Relaxed point defects in Ca4Ti3O10 (Pbca)

Each is one defect in a periodic cell, named by the atoms that it adds and removes. Nearby atoms may have rearranged, and its site needn't be the most stable one. Unless it was free, the lattice is the bulk crystal's, which may come from another functional.

One O vacancy (Ca64O159Ti48, charge +2), loosely relaxed in r2SCAN:
271
Lattice="0 10.9061 0 -10.7837 5.4531 0 0 0 27.0072" pbc="T T T"
Ti -2.65 2.695 0.003
Ti -7.9 8.078 0.04
Ti -5.412 10.949 0.02
Ti -8.089 13.648 0.011
Ti -0.099 5.638 0.078
O -1.121 1.597 0.301
O -6.971 4.322 0.273
O -1.496 4.296 0.286
O -6.451 7.069 0.299
O -1.098 7.094 0.336
O -7.038 9.805 0.273
O -1.586 9.79 0.29
O -6.503 12.506 0.298
O -8.533 8.137 1.841
O -10.318 10.666 1.836
O -3.068 2.655 1.905
Ca -5.406 2.925 1.919
O -5.017 5.331 1.887
O -10.399 5.383 1.89
Ca -8.076 5.618 1.931
Ca -2.713 5.64 1.914
O -3.08 8.081 1.893
Ca -0.046 8.48 1.935
O -5.01 10.802 1.9
Ca -8.049 11.137 1.913
Ca -2.681 11.127 1.913
O -8.49 13.564 1.892
Ca -0.091 2.885 1.996
Ca -5.38 8.416 1.959
O -6.951 4.293 3.543
O -1.553 4.298 3.531
O -6.55 7.024 3.497
O -1.126 7.01 3.496
O -6.945 9.745 3.535
O -1.55 9.746 3.529
O -6.535 12.48 3.531
O -1.167 1.554 3.572
Ti -5.411 5.425 3.846
Ti -8.097 8.154 3.843
Ti -8.095 13.595 3.849
Ti -2.72 2.701 3.875
Ti -0.005 5.41 3.852
Ti -2.685 8.14 3.851
Ti -5.405 10.877 3.867
Ti -0.007 10.882 3.862
O -9.228 6.604 4.041
O -3.836 6.602 4.043
O -9.228 12.044 4.035
O -4.262 3.882 4.077
O -9.653 9.317 4.081
O -4.248 9.331 4.07
O -3.847 12.065 4.081
O -9.65 14.785 4.056
Ca -0.039 2.512 5.568
Ca -8.067 5.243 5.558
Ca -2.673 5.248 5.558
Ca -5.43 7.967 5.555
Ca -0.018 7.964 5.555
Ca -8.074 10.687 5.555
Ca -2.663 10.682 5.554
Ca -5.451 13.425 5.56
O -2.358 2.838 5.744
O -0.332 5.543 5.714
O -5.741 5.561 5.722
O -2.343 8.245 5.721
O -7.755 8.256 5.716
O -5.749 10.994 5.734
O -0.328 10.99 5.737
O -7.78 13.715 5.729
O -5.062 2.828 7.759
O -8.429 5.55 7.764
O -3.036 5.556 7.761
O -10.44 8.283 7.763
O -5.054 8.279 7.757
O -8.433 11.001 7.762
O -3.035 11.003 7.758
O -10.448 13.725 7.762
Ca -2.754 2.515 7.988
Ca -5.352 5.238 7.976
Ca -8.132 7.959 7.98
Ca -2.742 7.965 7.981
Ca -10.745 10.688 7.982
Ca -5.349 10.688 7.983
Ca -8.137 13.414 7.987
Ca -10.742 16.133 7.988
O -1.143 1.162 9.419
O -6.942 3.889 9.422
O -1.549 3.889 9.419
O -6.533 6.613 9.422
O -1.142 6.613 9.424
O -6.942 9.341 9.418
O -1.549 9.341 9.422
O -6.535 12.067 9.421
Ti -0.007 2.688 9.675
Ti -8.09 5.417 9.677
Ti -2.7 5.416 9.676
Ti -5.399 8.141 9.673
Ti -0.008 8.138 9.677
Ti -8.092 10.868 9.676
Ti -2.698 10.869 9.674
Ti -5.402 13.594 9.675
O -4.249 4.304 9.962
O -9.227 7.032 9.965
O -3.835 7.032 9.964
O -9.641 9.758 9.968
O -4.247 9.756 9.963
O -9.226 12.484 9.968
O -3.837 12.483 9.963
O -9.639 15.208 9.966
O -0.395 2.631 11.597
Ca -2.733 2.933 11.624
O -7.695 5.358 11.598
O -2.305 5.355 11.597
Ca -10.754 5.658 11.626
Ca -5.361 5.659 11.625
O -5.785 8.084 11.595
O -0.395 8.084 11.598
Ca -8.123 8.386 11.625
Ca -2.732 8.388 11.625
O -7.694 10.809 11.597
O -2.304 10.811 11.596
Ca -10.755 11.112 11.626
Ca -5.361 11.112 11.624
O -5.785 13.537 11.597
Ca -8.123 13.841 11.627
O -4.262 4.304 13.212
O -9.222 7.03 13.21
O -3.829 7.031 13.209
O -9.652 9.757 13.21
O -4.26 9.757 13.209
O -9.222 12.483 13.21
O -3.83 12.484 13.21
O -9.652 15.21 13.212
Ti -0.001 2.725 13.501
Ti -8.088 5.452 13.502
Ti -2.698 5.451 13.502
Ti -5.392 8.178 13.502
Ti -0.001 8.178 13.503
Ti -8.089 10.904 13.501
Ti -2.697 10.904 13.502
Ti -5.393 13.631 13.503
O -1.134 1.146 13.791
O -6.957 3.872 13.793
O -1.565 3.872 13.792
O -6.525 6.6 13.791
O -1.134 6.599 13.791
O -6.956 9.325 13.792
O -1.564 9.325 13.792
O -6.526 12.052 13.792
Ca -2.664 2.515 15.377
O -5.002 2.818 15.407
Ca -5.426 5.243 15.379
Ca -0.033 5.245 15.378
O -8.481 5.547 15.405
O -3.093 5.547 15.405
Ca -8.055 7.97 15.378
Ca -2.663 7.969 15.379
O -10.393 8.273 15.406
O -4.999 8.273 15.406
Ca -5.425 10.698 15.379
Ca -0.032 10.698 15.377
O -8.482 10.997 15.406
O -3.092 10.998 15.405
Ca -8.056 13.422 15.379
O -10.394 13.724 15.407
O -1.147 1.147 17.036
O -6.952 3.872 17.037
O -1.56 3.872 17.038
O -6.537 6.601 17.041
O -1.147 6.599 17.039
O -6.95 9.324 17.039
O -1.56 9.324 17.04
O -6.539 12.053 17.042
Ti -5.388 2.762 17.331
Ti -8.086 5.488 17.328
Ti -2.697 5.488 17.326
Ti -10.778 8.215 17.328
Ti -5.384 8.217 17.329
Ti -8.089 10.939 17.329
Ti -2.695 10.939 17.328
Ti -10.78 13.668 17.331
O -4.255 4.291 17.578
O -9.237 7.014 17.581
O -3.843 7.017 17.581
O -9.645 9.742 17.583
O -4.253 9.744 17.58
O -9.239 12.466 17.583
O -3.846 12.467 17.581
O -9.643 15.194 17.578
Ca -0.04 0.209 19.019
Ca -2.657 2.942 19.017
Ca -5.433 5.672 19.024
Ca -0.052 5.67 19.018
Ca -8.035 8.388 19.017
Ca -2.652 8.391 19.029
Ca -5.431 11.12 19.027
Ca -8.046 13.849 19.018
O -0.345 2.621 19.239
O -7.748 5.355 19.241
O -2.368 5.352 19.243
O -5.724 8.079 19.246
O -0.341 8.077 19.244
O -7.748 10.801 19.242
O -2.355 10.806 19.241
O -5.731 13.535 19.247
O -3.03 2.656 21.274
O -10.436 5.349 21.27
O -5.086 5.404 21.293
O -8.414 8.091 21.277
O -3.006 8.053 21.292
O -10.472 10.845 21.279
O -5.039 10.788 21.273
O -8.421 13.546 21.269
Ca -5.36 2.959 21.449
Ca -10.757 8.402 21.434
Ca -8.121 11.123 21.44
Ca -2.715 11.124 21.443
Ca -8.104 5.672 21.45
Ca -2.736 5.656 21.454
Ca -5.345 8.36 21.457
Ca -10.758 13.803 21.456
O -1.126 1.584 22.935
O -1.556 9.748 22.934
O -6.528 12.473 22.934
O -6.957 4.303 22.956
O -1.575 4.313 22.966
O -1.133 7.011 23.031
O -6.537 7.059 23.011
O -6.958 9.768 22.957
Ti -2.697 2.761 23.15
Ti -10.772 5.467 23.134
Ti -8.097 8.227 23.148
Ti -5.366 10.93 23.139
Ti -8.078 13.665 23.142
Ti -5.385 5.488 23.181
Ti -2.691 8.206 23.174
Ti -10.763 10.92 23.163
O -9.678 9.308 23.405
O -9.234 12.058 23.45
O -4.262 3.883 23.481
O -9.226 6.602 23.476
O -3.842 6.602 23.5
O -4.252 9.321 23.478
O -3.828 12.058 23.451
O -9.645 14.781 23.47
Ca -10.761 7.913 25.007
O -2.301 2.799 25.11
Ca -8.144 5.216 25.107
Ca -2.661 5.224 25.088
O -5.812 5.57 25.127
Ca -5.385 7.976 25.071
O -2.301 8.289 25.13
Ca -2.729 10.715 25.101
Ca -8.015 10.836 25.056
O -5.727 11.017 25.113
O -0.395 11.003 25.103
Ca -5.358 13.412 25.094
Ca -10.752 13.458 25.074
O -7.715 13.673 25.108
O -0.256 5.406 25.185
O -7.856 8.421 25.169
O -4.246 3.861 26.687
O -3.78 6.564 26.715
O -9.255 6.712 26.684
O -4.312 9.289 26.729
O -3.807 12.038 26.748
O -9.65 14.796 26.702
O -9.188 11.98 26.755
Ti -0.015 0.009 26.998
Ti -5.317 5.372 26.98
Ti -2.786 8.239 27.001

One O vacancy (Ca64O159Ti48, charge +1, atomic moments summing to 0.9 μB), loosely relaxed in r2SCAN:
271
Lattice="0 10.9061 0 -10.7837 5.4531 0 0 0 27.0072" pbc="T T T"
Ti -2.7 2.731 0.022
Ti -8.1 8.195 0.027
Ti -10.758 10.894 0.021
Ti -5.365 10.907 0.024
Ti -8.074 13.642 0.028
Ti -10.779 16.338 0.04
O -1.115 7.029 0.209
O -6.521 7.076 0.227
O -1.111 1.602 0.292
O -6.973 4.322 0.278
O -1.588 4.331 0.267
O -6.966 9.782 0.27
O -1.567 9.764 0.294
O -6.514 12.495 0.288
O -3.092 2.642 1.895
Ca -0.026 2.946 1.918
Ca -5.427 2.952 1.905
O -10.381 5.344 1.902
O -5.019 5.384 1.877
Ca -8.047 5.671 1.902
Ca -2.671 5.656 1.902
O -8.469 8.079 1.894
O -3.067 8.06 1.875
Ca -5.413 8.374 1.894
Ca -0.04 8.366 1.893
O -10.403 10.83 1.895
O -4.987 10.793 1.893
Ca -8.053 11.123 1.908
Ca -2.654 11.124 1.906
O -8.482 13.538 1.904
O -1.141 1.567 3.53
O -6.943 4.297 3.529
O -1.549 4.294 3.533
O -6.531 7.026 3.534
O -1.137 7.021 3.534
O -6.943 9.75 3.53
O -1.548 9.744 3.53
O -6.528 12.473 3.528
Ti -5.395 5.428 3.85
Ti -2.696 8.15 3.842
Ti -5.394 10.875 3.847
Ti -2.694 2.697 3.852
Ti -0.004 5.428 3.86
Ti -8.084 8.153 3.861
Ti -0.001 10.873 3.858
Ti -8.087 13.605 3.856
O -4.251 3.883 4.06
O -9.227 6.61 4.077
O -3.834 6.604 4.061
O -9.639 9.335 4.068
O -4.245 9.327 4.058
O -9.227 12.06 4.079
O -3.833 12.058 4.067
O -9.636 14.788 4.089
Ca -0.039 2.516 5.542
Ca -8.049 5.236 5.544
Ca -2.666 5.243 5.544
Ca -5.418 7.97 5.544
Ca -0.044 7.967 5.545
Ca -8.046 10.696 5.545
Ca -2.668 10.686 5.544
Ca -5.417 13.415 5.542
O -2.363 2.822 5.739
O -5.728 5.548 5.736
O -0.345 5.542 5.742
O -7.74 8.277 5.741
O -2.364 8.265 5.735
O -5.721 10.987 5.736
O -0.348 10.998 5.74
O -7.733 13.72 5.742
O -5.05 2.821 7.765
O -8.427 5.548 7.765
O -3.036 5.548 7.767
O -10.443 8.275 7.763
O -5.05 8.275 7.766
O -8.424 11.001 7.765
O -3.036 11.001 7.766
O -10.442 13.728 7.763
Ca -2.738 2.507 7.976
Ca -5.351 5.231 7.973
Ca -8.129 7.961 7.975
Ca -2.738 7.959 7.974
Ca -10.741 10.685 7.975
Ca -5.351 10.684 7.975
Ca -8.129 13.413 7.975
Ca -10.743 16.138 7.974
O -1.137 1.157 9.425
O -6.942 3.884 9.424
O -1.549 3.885 9.424
O -6.529 6.609 9.425
O -1.137 6.609 9.426
O -6.941 9.337 9.425
O -1.55 9.337 9.423
O -6.528 12.063 9.427
Ti -0.004 2.687 9.666
Ti -8.091 5.416 9.669
Ti -2.699 5.416 9.671
Ti -5.395 8.14 9.668
Ti -0.003 8.141 9.667
Ti -8.09 10.869 9.67
Ti -2.699 10.868 9.67
Ti -5.395 13.594 9.667
O -4.247 4.303 9.971
O -9.224 7.031 9.971
O -3.831 7.031 9.972
O -9.638 9.755 9.971
O -4.247 9.756 9.972
O -9.224 12.483 9.97
O -3.832 12.484 9.972
O -9.639 15.209 9.97
O -0.397 2.629 11.6
Ca -2.733 2.937 11.623
O -7.694 5.354 11.6
O -2.303 5.355 11.602
Ca -10.753 5.66 11.621
Ca -5.361 5.66 11.622
O -5.787 8.08 11.6
O -0.395 8.082 11.599
Ca -8.121 8.389 11.622
Ca -2.73 8.388 11.623
O -7.691 10.809 11.599
O -2.301 10.807 11.601
Ca -10.756 11.114 11.619
Ca -5.36 11.116 11.622
O -5.784 13.537 11.602
Ca -8.12 13.842 11.621
O -4.263 4.307 13.216
O -9.22 7.032 13.209
O -3.827 7.032 13.213
O -9.655 9.758 13.205
O -4.264 9.757 13.21
O -9.218 12.485 13.207
O -3.827 12.484 13.214
O -9.656 15.21 13.212
Ti -0.003 2.726 13.495
Ti -8.089 5.45 13.5
Ti -2.697 5.451 13.505
Ti -5.393 8.177 13.5
Ti -0.001 8.175 13.498
Ti -8.09 10.904 13.499
Ti -2.696 10.902 13.501
Ti -5.395 13.631 13.502
O -1.133 1.143 13.796
O -6.959 3.869 13.796
O -1.567 3.868 13.797
O -6.526 6.595 13.794
O -1.132 6.596 13.792
O -6.958 9.323 13.794
O -1.566 9.32 13.795
O -6.525 12.051 13.798
Ca -2.665 2.505 15.379
O -4.997 2.826 15.409
Ca -5.419 5.245 15.382
Ca -0.039 5.246 15.385
O -8.489 5.545 15.405
O -3.087 5.553 15.413
Ca -8.054 7.963 15.377
Ca -2.668 7.969 15.383
O -10.387 8.279 15.405
O -5.003 8.267 15.408
Ca -5.425 10.689 15.38
Ca -0.037 10.683 15.377
O -8.492 10.997 15.402
O -3.095 10.988 15.404
Ca -8.055 13.419 15.381
O -10.394 13.715 15.407
O -1.148 1.142 17.021
O -6.951 3.873 17.036
O -1.568 3.866 17.028
O -6.538 6.594 17.029
O -6.961 9.32 17.033
O -1.56 9.319 17.039
O -6.54 12.054 17.027
O -1.14 6.594 17.054
Ti -5.388 2.765 17.333
Ti 0.001 2.765 17.317
Ti -8.091 5.49 17.327
Ti -2.69 5.486 17.344
Ti -5.394 8.21 17.336
Ti -8.086 10.937 17.324
Ti -2.695 10.935 17.332
Ti -10.776 13.658 17.333
O -4.251 4.291 17.598
O -9.233 7.023 17.577
O -3.848 7.01 17.596
O -4.258 9.738 17.581
O -9.659 9.751 17.592
O -9.235 12.469 17.581
O -3.847 12.465 17.578
O -9.648 15.195 17.573
Ca -0.048 0.223 19.007
Ca -2.659 2.943 19.024
Ca -5.456 5.668 19.037
Ca -8.067 8.407 19.046
Ca -2.641 8.383 19.029
Ca -5.434 11.131 19.019
Ca -8.043 13.85 19.021
Ca -0.015 5.665 19.079
O -0.352 2.611 19.225
O -7.767 5.356 19.242
O -5.761 8.077 19.236
O -7.749 10.815 19.225
O -2.36 10.802 19.239
O -5.736 13.529 19.244
O -2.329 5.352 19.255
O -0.329 8.073 19.253
O -3.012 2.673 21.266
O -10.463 5.448 21.262
O -5.086 5.361 21.277
O -8.454 8.118 21.309
O -3.063 8.086 21.259
O -10.298 10.596 21.345
O -5.08 10.813 21.261
O -8.458 13.595 21.262
Ca -10.779 8.26 21.414
Ca -5.334 8.426 21.42
Ca -8.068 11.179 21.432
Ca -10.762 13.997 21.436
Ca -5.329 2.931 21.459
Ca -8.16 5.608 21.453
Ca -2.797 5.626 21.462
Ca -2.755 11.134 21.456
O -1.128 7.057 22.807
O -1.468 4.278 22.931
O -6.489 7.065 22.943
O -1.569 9.765 22.913
O -6.541 12.496 22.92
O -1.18 1.559 22.951
O -6.949 4.308 22.952
O -7.049 9.804 22.952
Ti -0.095 5.628 23.096
Ti -0.038 0.034 23.206
Ti -2.668 2.724 23.186
Ti -5.345 5.409 23.206
Ti -7.929 8.113 23.152
Ti -2.764 8.233 23.165
Ti -5.408 10.95 23.169
Ti -8.083 13.666 23.162
O -4.234 3.9 23.492
O -3.806 6.593 23.49
O -9.299 6.771 23.494
O -4.29 9.326 23.468
O -9.215 12 23.453
O -3.853 12.078 23.454
O -9.633 14.834 23.476
O -0.268 5.42 25.021
O -2.306 2.82 25.112
Ca -8.152 5.211 25.129
Ca -2.672 5.226 25.147
O -5.825 5.573 25.092
O -2.273 8.278 25.073
O -7.852 8.422 25.052
Ca -2.743 10.696 25.117
O -5.744 11.022 25.102
O -0.403 11.004 25.114
Ca -10.721 13.431 25.146
Ca -5.358 13.413 25.124
O -7.72 13.687 25.108
Ca -10.779 7.912 25.249
Ca -5.377 7.968 25.155
Ca -8.023 10.825 25.183
O -4.278 3.878 26.703
O -9.214 6.596 26.708
O -3.829 6.601 26.682
O -4.253 9.323 26.694
O -9.224 12.054 26.739
O -3.813 12.051 26.726
O -9.656 14.777 26.713
O -9.693 9.299 26.792
Ti -5.383 5.454 26.999
Ti -2.691 8.173 26.993

One O vacancy (Ca64O159Ti48, charge +2), relaxed in HSE06:
271
Lattice="0 10.9061 0 -10.7837 5.4531 0 0 0 27.0072" pbc="T T T"
Ti -2.648 2.696 0
Ti -7.895 8.077 0.043
Ti -5.412 10.952 0.019
Ti -8.087 13.652 0.013
Ti -0.105 5.651 0.076
O -1.125 1.595 0.284
O -6.962 4.315 0.265
O -1.494 4.295 0.275
O -6.461 7.069 0.288
O -1.102 7.092 0.317
O -7.028 9.799 0.264
O -1.579 9.788 0.279
O -6.508 12.5 0.285
O -8.524 8.141 1.837
O -10.332 10.67 1.828
O -3.058 2.658 1.899
Ca -5.404 2.913 1.919
O -5.029 5.336 1.885
O -10.413 5.389 1.889
Ca -8.082 5.598 1.933
Ca -2.721 5.631 1.918
O -3.07 8.091 1.891
Ca -0.041 8.475 1.931
O -5.023 10.807 1.897
Ca -8.054 11.123 1.906
Ca -2.684 11.116 1.911
O -8.476 13.568 1.891
Ca -0.087 2.874 1.996
Ca -5.373 8.408 1.962
O -1.548 4.306 3.543
O -6.556 7.033 3.507
O -1.128 7.019 3.504
O -1.546 9.752 3.542
O -6.541 12.486 3.543
O -1.169 1.565 3.583
O -6.947 4.3 3.559
O -6.943 9.752 3.55
Ti -5.418 5.418 3.85
Ti -8.098 8.148 3.849
Ti -2.722 2.693 3.877
Ti -0.013 5.405 3.857
Ti -2.684 8.13 3.853
Ti -5.412 10.869 3.872
Ti -0.015 10.875 3.867
Ti -8.096 13.587 3.855
O -9.234 6.619 4.04
O -3.84 6.616 4.046
O -9.23 12.055 4.033
O -4.259 3.895 4.077
O -9.652 9.331 4.087
O -4.245 9.343 4.073
O -3.851 12.076 4.079
O -9.649 14.798 4.056
Ca -0.048 2.516 5.574
Ca -8.069 5.248 5.558
Ca -2.67 5.253 5.558
Ca -5.437 7.972 5.555
Ca -0.023 7.969 5.555
Ca -8.071 10.694 5.558
Ca -2.66 10.69 5.552
Ca -5.452 13.429 5.56
O -2.364 2.844 5.731
O -5.739 5.568 5.713
O -0.327 5.552 5.705
O -7.761 8.262 5.706
O -2.347 8.252 5.711
O -5.743 11.001 5.725
O -0.322 10.997 5.73
O -7.782 13.719 5.721
O -5.068 2.837 7.767
O -8.428 5.56 7.773
O -3.036 5.564 7.77
O -10.444 8.292 7.774
O -5.059 8.286 7.766
O -8.434 11.011 7.772
O -3.035 11.009 7.766
O -10.453 13.734 7.772
Ca -2.757 2.52 7.988
Ca -5.352 5.242 7.982
Ca -8.138 7.967 7.985
Ca -2.747 7.97 7.986
Ca -10.745 10.692 7.988
Ca -5.35 10.693 7.987
Ca -8.144 13.421 7.991
Ca -10.741 16.14 7.992
O -1.148 1.176 9.422
O -6.942 3.903 9.427
O -1.549 3.903 9.422
O -6.538 6.628 9.425
O -1.147 6.626 9.428
O -6.941 9.355 9.422
O -1.549 9.356 9.425
O -6.541 12.081 9.425
Ti -0.009 2.68 9.67
Ti -8.098 5.41 9.672
Ti -2.708 5.409 9.671
Ti -5.4 8.133 9.668
Ti -0.01 8.13 9.671
Ti -8.1 10.861 9.672
Ti -2.706 10.863 9.669
Ti -5.405 13.587 9.669
O -4.246 4.311 9.953
O -9.234 7.041 9.957
O -3.841 7.041 9.956
O -9.639 9.766 9.96
O -4.245 9.764 9.955
O -9.234 12.493 9.96
O -3.844 12.492 9.953
O -9.637 15.217 9.958
O -0.384 2.637 11.598
Ca -2.729 2.921 11.628
O -7.708 5.364 11.599
O -2.319 5.362 11.598
Ca -10.759 5.647 11.632
Ca -5.366 5.648 11.63
O -5.774 8.091 11.597
O -0.384 8.091 11.599
Ca -8.119 8.374 11.63
Ca -2.729 8.377 11.629
O -7.707 10.815 11.599
O -2.318 10.818 11.597
Ca -10.761 11.1 11.632
Ca -5.366 11.101 11.629
O -5.774 13.544 11.597
Ca -8.12 13.828 11.632
O -4.254 4.297 13.224
O -9.231 7.024 13.222
O -3.838 7.024 13.222
O -9.644 9.75 13.223
O -4.253 9.75 13.222
O -9.23 12.476 13.224
O -3.838 12.477 13.223
O -9.644 15.203 13.224
Ti -0.002 2.725 13.501
Ti -8.088 5.452 13.502
Ti -2.698 5.451 13.502
Ti -5.392 8.179 13.501
Ti -0.002 8.178 13.503
Ti -8.088 10.904 13.501
Ti -2.697 10.905 13.502
Ti -5.394 13.631 13.503
O -1.142 1.153 13.782
O -6.949 3.879 13.783
O -1.557 3.879 13.783
O -6.533 6.606 13.782
O -1.142 6.605 13.782
O -6.948 9.332 13.783
O -1.556 9.333 13.782
O -6.534 12.059 13.782
Ca -2.667 2.527 15.373
O -5.013 2.81 15.407
Ca -5.42 5.254 15.373
Ca -0.027 5.256 15.373
O -8.468 5.54 15.406
O -3.079 5.54 15.405
Ca -8.058 7.982 15.373
Ca -2.666 7.982 15.374
O -10.403 8.265 15.405
O -5.011 8.266 15.406
Ca -5.42 10.71 15.374
Ca -0.025 10.708 15.372
O -8.468 10.991 15.406
O -3.078 10.991 15.405
Ca -8.06 13.434 15.374
O -10.405 13.717 15.407
O -1.15 1.137 17.045
O -6.945 3.862 17.048
O -1.553 3.864 17.048
O -1.149 6.59 17.049
O -6.943 9.315 17.049
O -6.539 6.592 17.051
O -1.553 9.314 17.051
O -6.542 12.045 17.052
Ti -5.386 2.77 17.336
Ti -8.078 5.494 17.333
Ti -2.69 5.494 17.331
Ti -10.776 8.222 17.332
Ti -5.382 8.224 17.334
Ti -8.081 10.946 17.334
Ti -2.688 10.945 17.332
Ti -10.778 13.676 17.336
O -4.25 4.277 17.576
O -9.237 7 17.579
O -3.843 7.003 17.578
O -9.639 9.727 17.58
O -4.247 9.729 17.578
O -9.238 12.452 17.582
O -3.846 12.453 17.579
O -9.638 15.18 17.578
Ca -0.042 0.205 19.015
Ca -2.648 2.936 19.011
Ca -5.433 5.667 19.019
Ca -0.051 5.664 19.012
Ca -8.028 8.382 19.012
Ca -2.646 8.384 19.024
Ca -5.434 11.114 19.019
Ca -8.039 13.843 19.016
O -0.339 2.613 19.228
O -7.749 5.347 19.233
O -2.367 5.344 19.235
O -5.717 8.07 19.237
O -0.335 8.069 19.236
O -7.749 10.792 19.233
O -2.358 10.795 19.232
O -5.724 13.527 19.239
O -3.028 2.65 21.279
O -10.442 5.344 21.276
O -5.09 5.395 21.305
O -2.999 8.046 21.303
O -8.407 8.08 21.283
O -10.477 10.835 21.285
O -5.044 10.782 21.28
O -8.416 13.535 21.279
Ca -10.752 8.39 21.426
Ca -8.12 11.115 21.44
Ca -2.716 11.119 21.442
Ca -5.358 2.95 21.451
Ca -8.108 5.663 21.451
Ca -2.735 5.652 21.457
Ca -5.341 8.354 21.457
Ca -10.751 13.798 21.458
O -1.13 1.569 22.928
O -1.553 9.735 22.932
O -6.53 12.46 22.933
O -6.953 4.292 22.957
O -1.57 4.299 22.965
O -6.539 7.047 23.015
O -1.133 6.998 23.041
O -6.954 9.753 22.958
Ti -2.697 2.77 23.142
Ti -10.766 5.474 23.126
Ti -8.099 8.235 23.14
Ti -5.36 10.938 23.134
Ti -8.076 13.675 23.138
Ti -5.377 5.495 23.183
Ti -2.69 8.215 23.172
Ti -10.753 10.926 23.156
O -9.677 9.297 23.385
O -9.235 12.05 23.437
O -3.831 12.051 23.435
O -4.259 3.874 23.466
O -9.231 6.593 23.462
O -3.844 6.594 23.487
O -4.247 9.313 23.462
O -9.639 14.774 23.458
Ca -10.771 7.916 24.996
O -2.314 2.792 25.107
Ca -8.137 5.224 25.111
Ca -2.661 5.233 25.091
O -5.798 5.562 25.129
Ca -5.383 7.986 25.07
O -2.313 8.286 25.133
Ca -2.722 10.728 25.101
Ca -8.011 10.846 25.06
O -5.716 11.011 25.114
O -0.381 10.998 25.103
Ca -5.36 13.423 25.097
Ca -10.753 13.482 25.076
O -7.723 13.67 25.11
O -0.242 5.39 25.188
O -7.874 8.415 25.174
O -4.244 3.869 26.703
O -3.787 6.57 26.726
O -9.259 6.719 26.697
O -4.304 9.295 26.736
O -9.642 14.804 26.714
O -9.196 11.99 26.755
O -3.813 12.043 26.754
Ti -0.016 0.01 26.998
Ti -5.315 5.372 26.98
Ti -2.791 8.242 27.003

One interstitial He atom (Ca32HeO80Ti24), relaxed in r2SCAN with the lattice free:
137
Lattice="-5.394 -5.4518 -0.0002 -5.3966 5.4543 0.0022 -16.1809 -0.0021 -27.0322" pbc="T T T"
O -22.706 -3.871 -26.757
O -23.146 -1.149 -26.761
O -17.745 -1.146 -26.758
O -22.694 1.58 -26.772
O -19.243 -2.848 -25.153
Ca -21.586 -2.516 -25.177
O -21.189 -0.093 -25.16
Ca -24.247 0.207 -25.171
Ca -18.857 0.203 -25.175
Ca -21.627 2.939 -25.161
O -15.78 -0.094 -25.148
O -19.292 2.619 -25.15
O -23.15 -1.144 -23.525
O -17.734 -1.138 -23.521
O -22.703 1.583 -23.465
O -17.317 1.591 -23.52
Ti -18.893 -2.763 -23.195
Ti -21.584 -0.043 -23.214
Ti -16.191 -0.032 -23.208
Ti -18.883 2.684 -23.23
O -20.004 -4.302 -22.952
O -20.441 -1.594 -23.042
O -20.023 1.153 -22.972
O -20.442 3.885 -22.962
Ca -16.208 -2.915 -21.516
Ca -13.456 -0.258 -21.508
Ca -18.846 -0.199 -21.509
Ca -16.237 2.548 -21.517
O -18.564 -2.559 -21.31
O -21.865 -0.036 -21.329
O -16.53 0.105 -21.316
O -18.553 2.814 -21.318
He -17.443 -4.056 -19.904
O -15.771 -2.573 -19.259
O -19.218 0.066 -19.262
O -13.867 0.102 -19.255
O -15.908 2.814 -19.264
Ca -16.161 -0.2 -19.075
Ca -18.886 2.493 -19.075
Ca -19.034 -2.836 -19.041
Ca -21.515 -0.27 -19.05
O -17.735 -1.573 -17.611
O -12.361 -1.563 -17.595
O -17.328 1.149 -17.593
O -11.909 1.157 -17.6
Ti -16.179 -2.759 -17.396
Ti -13.508 -0.021 -17.388
Ti -18.879 -0.029 -17.338
Ti -16.218 2.687 -17.317
O -14.613 -3.87 -17.068
O -14.631 1.602 -17.06
O -15.045 4.298 -17.073
O -15.046 -1.125 -17.033
O -16.562 -2.818 -15.422
Ca -13.545 -2.487 -15.409
O -18.488 -0.114 -15.429
O -13.096 -0.074 -15.416
Ca -16.158 0.203 -15.39
Ca -10.767 0.221 -15.416
O -16.605 2.629 -15.426
Ca -13.503 2.925 -15.398
O -14.61 -3.871 -13.818
O -15.055 -1.14 -13.805
O -9.667 -1.142 -13.825
O -14.627 1.591 -13.813
Ti -16.192 -2.72 -13.531
Ti -13.476 -0.002 -13.528
Ti -8.112 0.001 -13.515
Ti -16.183 2.718 -13.5
O -12.362 -1.578 -13.225
O -17.317 1.143 -13.227
O -11.921 1.147 -13.225
O -12.359 3.866 -13.231
Ca -13.46 -2.939 -11.642
O -10.395 -2.627 -11.622
Ca -16.213 -0.214 -11.644
Ca -10.827 -0.21 -11.637
O -13.886 0.106 -11.614
O -8.494 0.086 -11.624
Ca -13.458 2.515 -11.64
O -10.392 2.818 -11.616
O -11.928 -4.32 -9.994
O -12.352 -1.59 -9.988
O -11.929 1.138 -9.985
O -12.352 3.861 -9.989
Ti -10.796 -2.68 -9.668
Ti -13.492 0.046 -9.686
Ti -8.087 0.044 -9.675
Ti -10.794 2.768 -9.689
O -15.049 -1.158 -9.439
O -9.657 -1.162 -9.434
O -14.63 1.57 -9.433
O -9.227 1.564 -9.44
Ca -8.043 -2.513 -7.984
Ca -10.835 0.226 -7.982
Ca -5.432 0.215 -7.983
Ca -8.065 2.955 -7.981
O -11.149 -2.836 -7.788
O -13.144 -0.101 -7.786
O -7.742 -0.112 -7.789
O -11.131 2.623 -7.787
O -8.445 -2.835 -5.757
O -10.442 -0.105 -5.755
O -5.047 -0.111 -5.757
O -8.44 2.619 -5.754
Ca -10.753 -2.503 -5.557
Ca -13.53 0.22 -5.556
Ca -8.134 0.221 -5.558
Ca -10.748 2.947 -5.555
O -6.532 -3.889 -4.107
O -6.958 -1.164 -4.109
O -6.531 1.563 -4.105
O -6.956 4.291 -4.104
Ti -8.096 -2.683 -3.864
Ti -10.789 0.045 -3.859
Ti -5.393 0.042 -3.86
Ti -8.096 2.769 -3.858
O -9.653 -1.593 -3.554
O -4.256 -1.596 -3.555
O -9.229 1.133 -3.553
O -3.836 1.131 -3.555
Ca -5.367 -2.938 -1.899
O -7.698 -2.634 -1.924
Ca -8.125 -0.216 -1.9
Ca -2.726 -0.217 -1.902
O -11.187 0.098 -1.922
O -5.791 0.083 -1.927
Ca -5.365 2.51 -1.899
O -7.692 2.821 -1.924
O -4.26 -1.592 -0.307
O -9.219 1.142 -0.315
O -3.823 1.136 -0.321
O -4.267 3.868 -0.313
Ti -8.091 -2.73 -0.024
Ti -5.4 0.006 -0.019
Ti -8.1 2.721 -0.022
Ti -5.4 5.446 -0.016
